Relaxed crystal structures

BaNi4O8 (R-3m), relaxed in r2SCAN+U+rVV10:
{"group": "R-3m", "cell": {"a": 5.656, "c": 19.006}, "sites": [["Ba", "3a", 0, 0, 0], ["Ni", "3b", 0, 0, 0.5], ["Ni", "9d", 0.5, 0, 0.5], ["O", "6c", 0, 0, 0.2172], ["O", "18h", 0.1567, 0.8433, 0.1148]]}

Ni4TiGeO8 (F-43m), relaxed in r2SCAN+U+rVV10:
{"group": "F-43m", "cell": {"a": 8.275}, "sites": [["Ni", "16e", 0.6255, 0.6255, 0.6255], ["Ti", "4a", 0, 0, 0], ["Ge", "4c", 0.25, 0.25, 0.25], ["O", "16e", 0.3745, 0.3745, 0.3745], ["O", "16e", 0.8722, 0.8722, 0.8722]]}

Na2LiNi3O6 (P-1), relaxed in r2SCAN+U+rVV10:
{"group": "P-1", "cell": {"a": 2.975, "b": 6.088, "c": 6.614, "alpha": 72.36, "beta": 77.98, "gamma": 86.37}, "sites": [["Na", "2i", 0.3336, 0.6687, 0.3315], ["Li", "1a", 0, 0, 0], ["Ni", "1c", 0, 0.5, 0], ["Ni", "2i", 0.3309, 0.1635, 0.3323], ["O", "2i", 0.1274, 0.6065, 0.696], ["O", "2i", 0.2036, 0.061, 0.6442], ["O", "2i", 0.4549, 0.2594, 0.0258]]}
